Relaxed surfaces of TiZrFeNiSb2 (I212121)

Miller indices refer to the conventional cell with roughly a = 6.0 Å, b = 6.0 Å, c = 11.9 Å. A slab's termination, or an adsorbate's site, needn't be the most stable one. Unless it was free, the lattice is the bulk crystal's, which may come from another functional.

A (110) slab (6 Fe, 6 Ni, 12 Sb, 6 Ti and 6 Zr atoms), relaxed in r2SCAN+rVV10 with the first 12 atoms held:
36
Lattice="7.3135 0 0 -2.4301 6.898 0 0 0 25.6312" pbc="T T F"
Sb 4.267 0.862 11.739
Ni 6.672 1.747 11.739
Zr 1.838 2.596 11.726
Sb -0.606 4.309 11.738
Fe 1.786 5.206 11.739
Zr 4.265 6.024 11.752
Sb 3.062 4.325 13.837
Ti 0.586 5.993 13.798
Sb 0.603 0.851 13.867
Ni 3.083 1.702 13.852
Ti 5.52 2.632 13.905
Fe -1.775 5.141 13.852
Sb 4.155 0.917 7.351
Sb -0.695 4.368 7.375
Zr 1.76 2.585 7.591
Zr 4.191 6.152 7.553
Ni 1.741 5.239 7.72
Fe 6.617 1.737 7.75
Ti 5.503 2.482 9.534
Fe 3.044 1.71 9.604
Sb 3.081 4.276 9.641
Ni -1.809 5.162 9.605
Sb 0.654 0.836 9.657
Ti 0.676 6.06 9.659
Sb 4.306 0.821 15.865
Sb -0.557 4.307 15.941
Fe 6.621 1.788 15.965
Ni 1.81 5.195 15.95
Zr 4.327 6.026 16.023
Zr 1.857 2.518 16.055
Ti 5.444 2.527 17.825
Fe 3.081 1.556 17.944
Ti 0.581 6.237 17.931
Ni -1.815 5.192 17.971
Sb 0.499 0.937 18.285
Sb 2.973 4.353 18.258

A (102) slab (10 Fe, 10 Ni, 20 Sb, 10 Ti and 10 Zr atoms), relaxed in r2SCAN+rVV10:
60
Lattice="5.9722 0 0 0 16.8988 0 0 0 23.557" pbc="T T F"
Sb 2.997 1.107 7.413
Sb 2.855 5.262 7.369
Sb 2.908 9.485 7.369
Sb 2.924 13.704 7.418
Zr 0.079 1.1 7.597
Zr 5.899 9.46 7.588
Ni 4.427 3.243 7.731
Ti 5.839 5.399 7.714
Fe 4.57 7.282 7.69
Ni 4.509 15.818 7.651
Ti 5.965 13.656 7.814
Fe 4.376 11.611 7.865
Fe 1.438 1.105 9.64
Ni 1.499 5.271 9.645
Zr 3.103 7.387 9.623
Ti 3.101 11.623 9.553
Fe 1.42 13.713 9.607
Zr 2.994 15.831 9.594
Ti 3.017 3.134 9.673
Sb 0.037 3.185 9.669
Sb 0.063 7.429 9.747
Ni 1.512 9.496 9.693
Sb 0.082 11.552 9.735
Sb 0.059 15.865 9.672
Sb 2.976 1.062 11.75
Ti 5.954 1.103 11.688
Fe 4.507 3.122 11.709
Sb 3.021 5.275 11.778
Zr 5.964 5.275 11.778
Fe 4.507 7.428 11.848
Sb 2.976 9.488 11.807
Ni 4.497 11.558 11.79
Sb 2.966 13.724 11.778
Zr 5.966 13.724 11.778
Ni 4.497 15.891 11.767
Ti 5.954 9.447 11.869
Sb 0.063 3.121 13.81
Sb 0.082 15.897 13.822
Ni 1.512 1.054 13.864
Zr 3.103 3.163 13.934
Ni 1.499 5.279 13.912
Sb 0.037 7.365 13.888
Ti 3.017 7.416 13.884
Fe 1.438 9.445 13.917
Sb 0.059 11.584 13.885
Fe 1.42 13.736 13.95
Zr 2.994 11.618 13.963
Ti 3.101 15.826 14.004
Ti 5.965 13.792 15.743
Fe 4.376 15.838 15.692
Ti 5.839 5.151 15.843
Ni 4.427 7.307 15.826
Fe 4.57 3.268 15.867
Ni 4.509 11.631 15.906
Zr 5.899 1.09 15.969
Zr 0.079 9.45 15.96
Sb 2.997 9.443 16.144
Sb 2.924 13.745 16.139
Sb 2.908 1.065 16.188
Sb 2.855 5.288 16.188

A (012) slab (10 Fe, 10 Ni, 20 Sb, 10 Ti and 10 Zr atoms), relaxed in r2SCAN+rVV10:
60
Lattice="5.9802 0 0 0 16.8876 0 0 0 23.5255" pbc="T T F"
Sb 4.393 2.063 7.334
Sb 4.477 6.375 7.401
Sb 4.508 10.549 7.421
Sb 4.323 14.808 7.37
Zr 1.413 2.003 7.562
Ni 0.034 4.228 7.615
Zr 1.566 10.629 7.582
Ti 1.593 6.341 7.746
Ni 5.969 8.427 7.728
Fe 0.053 12.788 7.693
Ti 1.292 14.755 7.758
Fe 5.877 16.845 7.817
Fe 2.917 6.358 9.544
Ni 2.975 2.077 9.637
Zr 4.527 4.216 9.58
Ti 4.449 8.485 9.595
Zr 4.569 12.69 9.591
Ti 4.64 16.879 9.622
Sb 1.543 0.007 9.728
Sb 1.541 4.18 9.658
Sb 1.546 8.492 9.66
Fe 2.978 10.527 9.668
Sb 1.568 12.647 9.711
Ni 2.992 14.808 9.673
Fe 0.028 4.169 11.738
Zr 1.485 6.316 11.705
Sb 4.489 6.314 11.707
Ni 0.016 8.482 11.699
Fe 0.028 0.06 11.788
Ti 1.406 2.114 11.763
Sb 4.463 2.114 11.763
Ti 1.561 10.558 11.763
Sb 4.492 10.558 11.763
Ni 0.016 12.634 11.826
Zr 1.485 14.8 11.821
Sb 4.489 14.802 11.818
Sb 1.543 4.222 13.798
Sb 1.568 8.47 13.815
Sb 1.541 0.048 13.867
Zr 4.527 0.013 13.946
Ni 2.975 2.151 13.888
Ti 4.64 4.237 13.904
Ni 2.992 6.308 13.852
Zr 4.569 8.426 13.934
Fe 2.978 10.589 13.857
Sb 1.546 12.624 13.866
Ti 4.449 12.631 13.931
Fe 2.917 14.758 13.982
Fe 5.877 4.271 15.708
Ti 1.292 6.362 15.768
Fe 0.053 8.328 15.832
Ni 5.969 12.689 15.798
Ti 1.593 14.775 15.78
Ni 0.034 0 15.911
Zr 1.566 10.487 15.944
Zr 1.413 2.225 15.964
Sb 4.508 10.567 16.105
Sb 4.477 14.741 16.124
Sb 4.393 2.166 16.191
Sb 4.323 6.308 16.155

A (112) slab (6 Fe, 6 Ni, 12 Sb, 6 Ti and 6 Zr atoms), relaxed in r2SCAN+rVV10 with the first 12 atoms held:
36
Lattice="7.3135 0 0 -0.0065 8.4516 0 0 0 23.6787" pbc="T T F"
Sb 6.708 5.298 10.949
Sb 6.694 1.042 10.974
Sb 3.043 3.171 10.962
Sb 3.041 7.395 10.961
Fe 4.216 1.058 11.79
Ni 0.638 3.171 11.847
Ni 4.227 5.284 11.8
Fe 0.649 7.397 11.857
Ti 1.856 1.005 12.642
Zr 5.472 3.159 12.696
Ti 1.79 5.339 12.73
Zr 5.484 7.411 12.675
Sb 1.883 1.074 7.579
Sb 5.444 3.183 7.627
Sb 1.854 5.263 7.599
Sb 5.438 7.384 7.633
Ni 6.657 1.06 8.39
Fe 3.078 3.182 8.372
Fe 6.638 5.28 8.353
Ni 3.072 7.389 8.397
Zr 0.604 3.176 9.213
Ti 4.274 5.247 9.201
Zr 0.601 7.387 9.22
Ti 4.25 1.098 9.26
Sb 4.209 1.069 14.426
Sb 0.656 3.165 14.416
Sb 0.602 7.418 14.423
Sb 4.25 5.278 14.454
Fe 1.802 5.304 15.198
Ni 1.791 1.055 15.276
Fe 5.528 3.144 15.272
Ni 5.476 7.419 15.318
Ti 6.645 1.146 15.938
Ti 6.75 5.225 15.917
Zr 3.068 3.22 16.177
Zr 2.989 7.347 16.169

A (103) slab (16 Fe, 16 Ni, 32 Sb, 16 Ti and 16 Zr atoms), relaxed in r2SCAN+rVV10:
96
Lattice="5.9722 0 0 0 21.5496 0 0 0 28.2518" pbc="T T F"
Sb 5.716 3.838 7.367
Zr 2.703 3.684 7.661
Fe 1.439 5.719 8.198
Sb 5.919 7.869 8.187
Sb 2.873 18.638 8.22
Fe 4.239 16.493 8.3
Ti 3.006 7.765 8.565
Ti 5.885 18.501 8.631
Ni 1.561 9.883 8.844
Ni 4.52 20.627 8.824
Sb 0.069 12.07 9.014
Sb 3.041 1.199 9.13
Zr 0.112 1.291 9.091
Zr 3.136 12.037 9.18
Ni 4.461 3.289 9.619
Ni 1.573 14.051 9.672
Ti 0.107 5.416 9.906
Sb 0.093 16.033 9.987
Ti 3.085 16.27 9.961
Sb 3.068 5.338 10.065
Fe 4.436 7.445 10.36
Fe 1.379 18.251 10.363
Zr 0.032 9.532 10.745
Sb 3.066 9.556 10.846
Zr 2.963 20.278 10.777
Sb 0.027 20.366 10.846
Fe 1.469 0.875 11.231
Fe 4.465 11.647 11.233
Sb 5.97 2.896 11.631
Ti 0.044 13.582 11.645
Sb 3.042 13.684 11.645
Ti 2.987 2.823 11.693
Ni 1.523 4.927 12.048
Ni 4.527 15.71 12.052
Sb 0.001 7.043 12.458
Zr 3.016 7.052 12.49
Sb 2.954 17.817 12.481
Zr 5.967 17.82 12.463
Ni 1.509 9.138 12.923
Ni 4.456 19.917 12.927
Sb 2.961 0.404 13.285
Ti 5.945 0.479 13.261
Sb 0.009 11.172 13.274
Ti 2.988 11.255 13.258
Fe 4.482 2.435 13.652
Fe 1.528 13.207 13.65
Zr 0.005 4.551 14.126
Sb 3.037 4.558 14.137
Sb 0.051 15.319 14.115
Zr 2.991 15.326 14.125
Fe 4.514 6.67 14.602
Fe 1.496 17.442 14.599
Ti 0.002 8.622 14.994
Sb 2.995 8.706 14.978
Ti 2.959 19.399 14.991
Sb 5.947 19.474 14.967
Ni 4.495 10.74 15.329
Ni 1.47 21.511 15.325
Zr 2.981 2.058 15.789
Sb 5.94 2.06 15.771
Zr 0.03 12.826 15.762
Sb 2.987 12.835 15.794
Ni 1.541 4.168 16.2
Ni 4.509 14.95 16.203
Sb 0.055 6.194 16.606
Ti 3.03 6.296 16.607
Sb 2.984 16.982 16.621
Ti 0.001 17.055 16.559
Fe 1.479 8.23 17.018
Fe 4.455 19.003 17.021
Sb 0.08 10.322 17.405
Sb 3.013 21.062 17.406
Zr 3.019 10.346 17.507
Zr 5.949 21.149 17.475
Fe 4.365 1.626 17.888
Fe 1.45 12.433 17.892
Sb 0.082 14.54 18.186
Ti 0.099 3.608 18.29
Sb 3.08 3.845 18.265
Ti 3.093 14.461 18.346
Ni 4.559 5.826 18.58
Ni 1.475 16.589 18.633
Zr 0.15 7.841 19.072
Sb 0.055 18.679 19.122
Sb 3.055 7.808 19.238
Zr 3.098 18.587 19.161
Ni 4.547 9.994 19.408
Ni 1.534 20.8 19.428
Ti 2.899 1.377 19.621
Ti 0.02 12.112 19.687
Sb 5.859 1.24 20.032
Fe 1.253 3.385 19.951
Sb 2.932 12.009 20.065
Fe 4.425 14.159 20.054
Zr 5.689 16.194 20.591
Sb 2.729 16.039 20.885

A (013) slab (8 Fe, 8 Ni, 16 Sb, 8 Ti and 8 Zr atoms), relaxed in r2SCAN+rVV10 with the first 18 atoms held:
48
Lattice="5.9802 0 0 2.9901 10.7649 0 0 0 27.7743" pbc="T T F"
Sb 4.486 6.625 11.629
Ti 7.551 6.625 11.629
Ni 5.98 4.577 12.01
Zr 1.495 2.47 12.447
Sb 4.485 2.467 12.446
Fe 5.98 0.383 12.919
Ti 4.409 9.11 13.285
Sb 7.474 9.11 13.285
Fe 2.99 7.072 13.651
Sb 1.495 4.988 14.125
Zr 4.485 4.985 14.123
Ni 2.99 2.878 14.56
Sb 1.496 0.83 14.941
Ti 4.561 0.83 14.941
Ni 5.98 9.547 15.322
Sb 4.485 7.437 15.757
Zr 7.475 7.44 15.759
Fe 5.98 5.353 16.231
Sb 4.421 5.665 7.394
Zr 7.468 5.846 7.64
Ni 5.983 3.725 8.122
Sb 4.481 1.654 8.201
Ti 1.595 1.696 8.52
Ni 3.093 10.408 8.816
Zr 4.556 8.158 9.051
Sb 7.534 8.328 9.088
Fe 2.964 6.192 9.603
Ti 4.432 4.118 9.964
Sb 1.53 4.165 10.024
Fe 2.936 2.091 10.339
Zr 4.529 0.031 10.78
Sb 4.536 10.724 10.844
Ni 5.994 8.648 11.219
Ti 1.434 3.271 16.621
Sb 4.519 3.329 16.612
Fe 5.938 1.291 16.975
Sb 7.508 9.971 17.393
Zr 4.526 9.949 17.497
Ni 2.955 7.832 17.844
Ti 4.619 5.88 18.225
Sb 7.537 5.675 18.254
Ni 3.017 3.689 18.546
Zr 4.532 1.607 19.061
Sb 1.491 1.719 19.2
Fe 5.926 10.226 19.374
Ti 7.11 8.156 19.611
Fe 5.882 6.362 20.05
Sb 4.253 8.312 20.084

A (100) slab (8 Fe, 8 Ni, 16 Sb, 8 Ti and 8 Zr atoms), relaxed in r2SCAN+rVV10:
48
Lattice="5.9722 0 0 0 11.9382 0 0 0 26.9604" pbc="T T F"
Ni 1.434 7.525 7.784
Fe 1.184 1.783 7.945
Sb 3.135 3.061 8.929
Sb 5.935 5.888 8.867
Sb 3.058 9.031 8.871
Sb 5.858 11.788 8.925
Ti 0.154 2.83 9.038
Zr 3.04 6.034 9.02
Zr 2.879 11.929 9.031
Ti 0.036 8.902 9.194
Ni 4.441 1.492 10.536
Ni 1.564 4.455 10.521
Fe 4.464 7.535 10.496
Fe 1.527 10.379 10.511
Zr 0.007 5.969 11.935
Ti 2.989 8.949 11.863
Zr 0.026 0.011 11.961
Sb 0.015 2.985 12.015
Ti 2.997 2.985 12.03
Sb 3.031 5.973 11.999
Sb 0.003 8.958 12.038
Sb 2.967 11.933 12.016
Fe 1.504 1.538 13.495
Fe 4.49 4.431 13.465
Ni 1.501 7.489 13.475
Ni 4.487 10.418 13.485
Ti 0.011 2.984 14.93
Sb 3.001 2.984 14.946
Sb 5.954 5.974 14.944
Sb 2.99 8.949 14.922
Zr 2.993 0 15.025
Zr 3.012 5.959 14.999
Sb 0.045 11.934 14.962
Ti 0.002 8.958 15.097
Ni 4.55 1.514 16.439
Ni 1.455 4.477 16.424
Fe 4.513 7.528 16.449
Fe 1.478 10.373 16.465
Ti 3.022 9.005 17.766
Ti 3.14 3.139 17.923
Zr 5.866 5.978 17.929
Zr 0.054 11.874 17.94
Sb 0.148 2.908 18.031
Sb 2.871 6.119 18.035
Sb 2.949 0.081 18.093
Sb 0.072 8.876 18.089
Fe 4.17 4.186 19.016
Ni 4.42 10.382 19.176

A (101) slab (4 Fe, 4 Ni, 8 Sb, 4 Ti and 4 Zr atoms), relaxed in r2SCAN+rVV10 with the first 9 atoms held:
24
Lattice="5.9722 0 0 -2.9861 6.6761 0 0 0 25.0084" pbc="T T F"
Ni 4.479 0.031 10.861
Sb -0.021 4.667 11.511
Zr 3.004 4.667 11.511
Ni 1.493 2.628 12.162
Sb 0 0.66 12.847
Ti 2.986 0.626 12.916
Fe -1.493 5.384 13.542
Zr -0.018 3.328 14.185
Sb 3.007 3.328 14.185
Sb -0.23 3.273 7.377
Ti 2.851 3.424 7.858
Fe 1.388 1.526 8.389
Zr -0.021 5.916 8.77
Sb 2.964 6.083 8.764
Fe -1.554 4.003 9.501
Ti 0.086 2.048 10.066
Sb 3.039 1.954 10.234
Fe 4.394 1.28 14.815
Ti 2.99 6.058 15.398
Sb 0.019 5.921 15.562
Ni 1.542 3.973 16.105
Zr 2.997 1.91 16.764
Sb -0.092 2.058 17.001
Ni 1.324 0.009 17.254

A (010) slab (8 Fe, 8 Ni, 16 Sb, 8 Ti and 8 Zr atoms), relaxed in r2SCAN+rVV10:
48
Lattice="5.9802 0 0 0 11.9382 0 0 0 26.9445" pbc="T T F"
Ni 0.133 1.593 7.832
Fe 0.205 7.626 7.879
Sb 4.455 3.045 8.92
Sb 1.629 5.813 8.884
Sb 4.321 9.028 8.875
Sb 1.554 11.804 8.884
Zr 4.498 0.006 9.022
Zr 4.581 6.023 9.012
Ti 1.234 8.79 9.064
Ti 1.596 2.85 9.191
Fe 2.962 1.583 10.51
Ni 5.977 4.421 10.515
Ni 3.032 7.46 10.493
Fe 5.868 10.398 10.532
Zr 1.429 0 11.915
Ti 4.543 8.957 11.906
Sb 4.427 0.007 11.979
Ti 4.401 2.994 11.968
Zr 1.51 5.968 11.967
Sb 4.5 5.965 12.017
Sb 1.483 8.952 11.98
Sb 1.481 2.982 12.07
Ni 5.934 1.519 13.485
Fe 3.003 4.439 13.467
Fe 0.013 7.5 13.478
Ni 2.944 10.419 13.46
Sb 1.51 5.973 14.927
Sb 4.471 8.956 14.874
Zr 4.419 0 15.029
Ti 1.553 2.982 15.038
Sb 4.473 2.986 14.964
Zr 4.5 5.97 14.978
Ti 1.41 8.944 14.977
Sb 1.437 11.931 14.966
Fe 2.878 1.54 16.412
Ni 2.987 7.517 16.43
Fe 5.952 10.355 16.434
Ni 0.042 4.478 16.452
Ti 4.586 9.088 17.753
Ti 4.224 3.149 17.88
Zr 1.591 5.915 17.933
Zr 1.508 11.932 17.923
Sb 1.464 8.893 18.024
Sb 4.544 0.135 18.06
Sb 1.331 2.91 18.069
Sb 4.619 6.125 18.061
Fe 3.195 4.312 19.066
Ni 3.123 10.345 19.112

A (011) slab (4 Fe, 4 Ni, 8 Sb, 4 Ti and 4 Zr atoms), relaxed in r2SCAN+rVV10 with the first 9 atoms held:
24
Lattice="5.9802 0 0 2.9901 6.6743 0 0 0 24.9967" pbc="T T F"
Fe 2.99 5.956 10.864
Zr 1.495 1.328 11.49
Sb 4.485 1.326 11.487
Ni 5.98 3.375 12.156
Sb 4.486 5.341 12.841
Ti 7.551 5.341 12.841
Ni 2.99 0.633 13.527
Sb 1.495 2.682 14.195
Zr 4.485 2.68 14.193
Sb 4.443 2.723 7.468
Ti 1.558 2.531 7.828
Ni 6 4.546 8.342
Zr 4.583 0.054 8.789
Sb 4.55 6.568 8.806
Fe 2.931 2.036 9.5
Ti 4.424 4.011 10.184
Sb 7.514 4.046 10.229
Fe 2.901 4.732 14.787
Ti 4.35 6.627 15.43
Sb 4.457 0.045 15.559
Fe 5.971 2.025 16.095
Zr 7.373 4.023 16.773
Sb 4.323 3.959 16.978
Ni 5.731 6.041 17.232

A (013) slab (16 Fe, 16 Ni, 32 Sb, 16 Ti and 16 Zr atoms), relaxed in r2SCAN+rVV10:
96
Lattice="5.9802 0 0 0 21.5297 0 0 0 28.2464" pbc="T T F"
Sb 4.271 19.928 7.398
Ti 1.216 19.868 7.791
Fe 3.013 6.855 8.006
Fe 0.114 18.03 8.046
Sb 1.441 4.807 8.213
Sb 4.511 15.712 8.222
Zr 4.453 4.99 8.375
Zr 1.579 15.82 8.378
Ni 2.971 2.854 8.923
Sb 4.468 11.645 9.011
Ni 5.975 13.706 8.95
Sb 1.472 0.867 9.126
Ti 4.552 0.763 9.276
Ti 1.593 11.661 9.347
Ni 0.076 9.617 9.603
Ni 2.972 20.319 9.639
Zr 1.577 7.351 9.859
Sb 4.579 7.485 9.918
Zr 4.555 18.219 9.933
Sb 1.56 18.194 10.102
Fe 5.954 5.324 10.422
Fe 2.98 16.129 10.447
Ti 1.421 3.317 10.8
Sb 4.508 3.291 10.819
Sb 1.534 14.138 10.844
Ti 4.443 14.114 10.775
Fe 5.919 1.233 11.194
Fe 2.924 12.038 11.153
Sb 1.537 9.905 11.643
Zr 4.516 9.99 11.569
Zr 1.484 20.734 11.692
Sb 4.473 20.681 11.719
Ni 3.015 7.835 12.025
Ni 0.007 18.612 12.144
Sb 1.497 5.81 12.427
Ti 4.552 5.796 12.417
Ti 1.567 16.567 12.528
Sb 4.487 16.58 12.478
Ni 2.98 3.749 12.835
Ni 0.005 14.532 12.866
Sb 1.478 1.644 13.304
Zr 4.462 1.633 13.308
Zr 1.481 12.398 13.271
Sb 4.481 12.422 13.258
Fe 0.004 10.324 13.723
Fe 2.983 21.088 13.803
Ti 1.419 8.286 14.076
Sb 4.484 8.286 14.061
Sb 1.493 19.049 14.185
Ti 4.409 19.049 14.17
Fe 5.973 6.247 14.443
Fe 2.994 17.011 14.523
Zr 1.472 4.173 14.938
Sb 4.468 4.162 14.943
Sb 1.491 14.913 14.988
Zr 4.471 14.937 14.976
Ni 5.97 2.057 15.412
Ni 2.995 12.803 15.381
Ti 4.557 10.768 15.719
Ti 1.562 0.009 15.83
Sb 1.497 10.755 15.768
Sb 4.487 21.525 15.82
Ni 2.997 8.723 16.102
Ni 0.025 19.5 16.221
Sb 1.483 6.654 16.527
Zr 4.474 6.601 16.554
Sb 4.527 17.43 16.603
Zr 1.526 17.345 16.678
Fe 2.929 4.572 17.052
Fe 5.914 15.297 17.094
Sb 1.518 2.514 17.428
Ti 4.412 2.488 17.446
Sb 4.524 13.197 17.402
Ti 1.453 13.222 17.471
Fe 2.964 0.482 17.824
Fe 5.97 11.206 17.8
Sb 4.55 9.141 18.144
Zr 1.564 9.116 18.314
Sb 1.589 19.85 18.328
Zr 4.568 19.984 18.387
Ni 5.962 7.017 18.607
Ni 3.066 17.718 18.643
Ti 4.583 15.674 18.9
Ti 1.562 5.043 18.971
Sb 4.462 4.938 19.121
Sb 1.477 15.69 19.236
Ni 5.961 2.951 19.323
Ni 2.984 13.629 19.296
Zr 1.463 0.815 19.872
Zr 4.569 11.515 19.869
Sb 4.431 0.998 20.033
Sb 1.52 11.623 20.025
Fe 3.105 9.305 20.201
Fe 0.023 20.48 20.24
Ti 4.206 7.467 20.456
Sb 1.281 7.407 20.849

A (101) slab (8 Fe, 8 Ni, 16 Sb, 8 Ti and 8 Zr atoms), relaxed in r2SCAN+rVV10:
48
Lattice="5.9722 0 0 0 13.3522 0 0 0 25.6937" pbc="T T F"
Sb 2.911 0.692 7.431
Zr 5.939 0.785 7.643
Ni 1.608 5.145 8.289
Ni 4.481 12.03 8.31
Sb 5.898 3.383 8.717
Sb 2.894 9.957 8.714
Ti 2.969 3.23 8.991
Ti 5.941 10.036 9.098
Fe 1.396 1.399 9.563
Fe 4.452 8.172 9.736
Sb 3.074 6.057 10.049
Zr 0.031 5.999 10.142
Zr 2.964 12.643 10.146
Sb 0.028 12.701 10.231
Fe 4.481 3.933 10.785
Fe 1.448 10.666 10.838
Ti 5.953 2.066 11.412
Ti 3.108 8.722 11.395
Sb 2.978 1.961 11.541
Sb 0.093 8.653 11.593
Ni 1.55 6.677 12.146
Ni 4.467 0.02 12.212
Zr 3.011 4.671 12.789
Sb 5.965 4.681 12.825
Zr 0.025 11.339 12.905
Sb 2.979 11.329 12.869
Ni 1.481 2.639 13.482
Ni 4.536 9.334 13.548
Sb 3.079 7.358 14.101
Sb 5.964 0.698 14.153
Ti 2.967 0.593 14.282
Ti 0.122 7.289 14.299
Fe 4.434 5.345 14.855
Fe 1.495 12.078 14.909
Sb 3.014 3.31 15.462
Zr 5.951 3.367 15.548
Sb 0.088 9.954 15.645
Zr 3.018 10.011 15.551
Fe 1.466 7.839 15.957
Fe 4.382 1.259 16.131
Ti 2.955 5.975 16.596
Ti 5.955 12.781 16.703
Sb 5.881 6.054 16.979
Sb 2.912 12.628 16.976
Ni 1.495 3.981 17.383
Ni 4.594 10.866 17.405
Zr 2.953 1.873 18.05
Sb 5.897 1.967 18.263

A (011) slab (8 Fe, 8 Ni, 16 Sb, 8 Ti and 8 Zr atoms), relaxed in r2SCAN+rVV10:
48
Lattice="5.9802 0 0 0 13.3487 0 0 0 25.6823" pbc="T T F"
Sb 1.403 9.389 7.489
Ti 4.483 9.196 7.845
Ni 5.819 4.559 8.424
Ni 2.961 11.238 8.383
Sb 1.559 0.028 8.721
Zr 4.585 0.033 8.849
Sb 4.393 6.558 8.759
Zr 1.449 6.698 8.825
Fe 5.852 8.682 9.491
Fe 3.155 2.025 9.574
Sb 1.551 3.956 10.094
Ti 1.434 10.736 10.161
Ti 4.435 4.013 10.266
Sb 4.517 10.721 10.256
Fe 0.023 12.638 10.831
Fe 2.923 5.971 10.872
Zr 1.623 1.323 11.433
Sb 4.61 1.328 11.512
Sb 1.453 8.011 11.484
Zr 4.429 7.966 11.474
Ni 0.084 3.384 12.167
Ni 2.966 10.049 12.167
Ti 1.564 5.325 12.793
Sb 4.489 5.327 12.85
Sb 1.498 12.03 12.833
Ti 4.554 12.032 12.89
Ni 3.074 0.624 13.515
Ni 5.956 7.307 13.516
Sb 1.62 2.68 14.17
Zr 4.613 2.685 14.249
Sb 4.443 9.346 14.199
Zr 1.439 9.39 14.209
Fe 5.913 11.385 14.81
Fe 3.013 4.719 14.851
Sb 1.527 6.636 15.426
Ti 1.445 13.344 15.416
Ti 4.424 6.621 15.521
Sb 4.541 0.052 15.588
Fe 0.165 1.983 16.108
Fe 2.862 8.674 16.191
Zr 1.595 3.975 16.833
Zr 4.439 10.659 16.857
Sb 1.403 10.799 16.923
Sb 4.549 3.98 16.961
Ni 5.951 6.119 17.299
Ni 2.829 12.798 17.258
Ti 1.493 8.161 17.838
Sb 4.393 7.968 18.193

A (102) slab (16 Fe, 16 Ni, 32 Sb, 16 Ti and 16 Zr atoms), relaxed in r2SCAN+rVV10 with the first 28 atoms held:
96
Lattice="5.9722 0 0 0 16.8988 0 0 0 29.894" pbc="T T F"
Fe 4.479 7.428 11.819
Ti 0 9.446 11.832
Ti 2.986 7.437 13.837
Fe 1.493 9.455 13.85
Ni 1.493 1.018 13.862
Zr 3.004 3.159 13.891
Sb 5.951 3.159 13.891
Ni 1.493 5.299 13.919
Sb 0 7.383 13.892
Sb 0.021 11.608 13.891
Zr 2.968 11.608 13.891
Fe 1.493 13.761 13.932
Sb 0 15.834 13.89
Ti 2.986 15.779 13.945
Ti 0 13.77 15.949
Sb 3.007 1.042 16.003
Zr 5.954 1.042 16.003
Fe 4.479 3.196 16.044
Sb 2.986 5.268 16.002
Ni 4.479 7.351 15.975
Zr 0.018 9.492 16.003
Sb 2.965 9.492 16.003
Ni 4.479 11.633 16.032
Sb 2.986 13.716 16.004
Fe 4.479 15.788 15.962
Ti 0 5.213 16.057
Ti 2.986 3.205 18.062
Fe 1.493 5.222 18.075
Sb 2.886 9.487 7.336
Sb 2.965 1.108 7.423
Sb 2.825 5.246 7.362
Sb 2.899 13.714 7.408
Zr 0.05 1.104 7.613
Zr 5.876 9.455 7.566
Ni 4.399 3.237 7.747
Ti 5.81 5.382 7.711
Fe 4.548 7.272 7.667
Ni 4.485 15.826 7.662
Fe 4.358 11.617 7.845
Ti 5.936 13.677 7.808
Ti 3.092 11.623 9.528
Ni 1.471 5.261 9.642
Zr 3.083 7.382 9.595
Fe 1.402 13.727 9.603
Zr 2.964 15.835 9.6
Fe 1.413 1.109 9.661
Ti 2.984 3.128 9.686
Sb 0 3.178 9.696
Sb 0.042 7.422 9.729
Ni 1.498 9.494 9.656
Sb 0.072 11.558 9.709
Sb 0.027 15.875 9.693
Ti 5.934 1.108 11.737
Fe 4.473 3.118 11.746
Sb 2.956 1.051 11.754
Sb 2.999 5.283 11.768
Zr 5.944 5.276 11.785
Sb 2.981 9.492 11.759
Ni 4.498 11.566 11.766
Sb 2.955 13.716 11.753
Zr 5.969 13.727 11.774
Ni 4.46 15.875 11.804
Ni 1.512 1.085 18.128
Sb 5.967 3.158 18.135
Sb 0.013 7.368 18.126
Zr 2.958 7.374 18.109
Fe 1.487 9.532 18.148
Sb 5.942 11.6 18.14
Ni 1.473 13.675 18.09
Zr 2.983 15.823 18.12
Sb 5.942 15.834 18.141
Ti 2.948 11.543 18.157
Sb 3.058 1.092 20.185
Ni 4.484 3.157 20.238
Sb 3.028 5.229 20.165
Sb 2.986 9.473 20.199
Ti 5.97 9.523 20.208
Fe 4.399 11.542 20.233
Sb 3.013 13.674 20.201
Zr 0.097 5.269 20.299
Ni 4.457 7.389 20.252
Zr 5.951 13.714 20.294
Fe 4.388 15.823 20.291
Ti 0.106 1.028 20.366
Fe 1.372 1.033 22.049
Ni 1.413 9.414 22.147
Ti 2.95 15.873 22.086
Fe 1.562 5.379 22.227
Ti 2.824 7.268 22.183
Ni 1.499 13.724 22.232
Zr 2.89 3.195 22.328
Zr 3.036 11.546 22.281
Sb 5.811 7.405 22.532
Sb 5.952 11.543 22.471
Sb 5.885 15.835 22.486
Sb 5.872 3.164 22.558
